SrIn4Ge3 (P4/mmm)

This crystal was built from SrMg4Ge3 (P4/mmm; itself a constructed crystal) by replacing Mg by In.

How was it computed?
r2SCAN: meta-GGA DFT (VASP), gave the structure
HSE06: hybrid DFT (VASP), at the r2SCAN geometry
PBEsol: plane-wave DFT (Quantum ESPRESSO), relaxed for itself
SevenNet-0: machine-learned potential, relaxed for itself

Computing times, on virtual CPUs of a shared Intel Xeon server
Method | k-points | One run
r2SCAN (VASP) | 9×9×5 | not given
r2SCAN (GPAW) | 9×9×5 | 1.9 min on 8 CPUs
PBEsol (Quantum ESPRESSO) | 9×9×5 | not given
revTPSS (VASP) | 9×9×5 | not given
MS-PBEl (VASP) | 9×9×5 | not given
HSE06 (VASP) | 8×8×4 | not given
SevenNet-0 | n/a | under 1 s on 1 CPU
One run is the wall time to compute the 8-atom cell from scratch, at fixed geometry with those k-points, plus any analysis of its bands, orbitals and charges, which differs between methods. HSE06 (VASP) takes its exact exchange from every second k-point along each axis.

HSE06 tends to make a metal's bands too wide and its moments too large, so a GGA is often nearer to measurement. The density of states is a broadened average over interpolated bands, and can be 20% or more from the value at the Fermi level itself.

Where are the atoms?
The crystal is tetragonal (P4/mmm). Its primitive cell in JSON:
{"lattice_angstrom": [[4.5067, 0.0, 0.0], [0.0, 4.5067, 0.0], [0.0, 0.0, 10.2112]], "species": ["In", "In", "In", "In", "Ge", "Ge", "Ge", "Sr"], "fractional": [[0.0, 0.5, 0.3091], [0.0, 0.5, 0.6909], [0.5, 0.0, 0.3091], [0.5, 0.0, 0.6909], [0.0, 0.0, 0.5], [0.5, 0.5, 0.1239], [0.5, 0.5, 0.8761], [0.0, 0.0, 0.0]]}

What does the calculation predict?
Property | r2SCAN | HSE06 | PBEsol | SevenNet-0
Formation energy (eV/atom) | −0.122 | n/a | −0.118 | −0.156
Volume per atom (Å³) | 25.92 | n/a | 25.23 | 27.33
Bulk modulus (GPa) | n/a | n/a | n/a | 39
Density of states at E_F (states/eV per atom) | 0.42 | 0.34 | 0.44 | n/a

It has no band gap in r2SCAN, and the states at the Fermi level are mainly Ge p, In p and In s. It has none in HSE06 either.

What is known of its stability?
At 0 K, SevenNet-0 finds no imaginary vibration in a supercell of 32 atoms.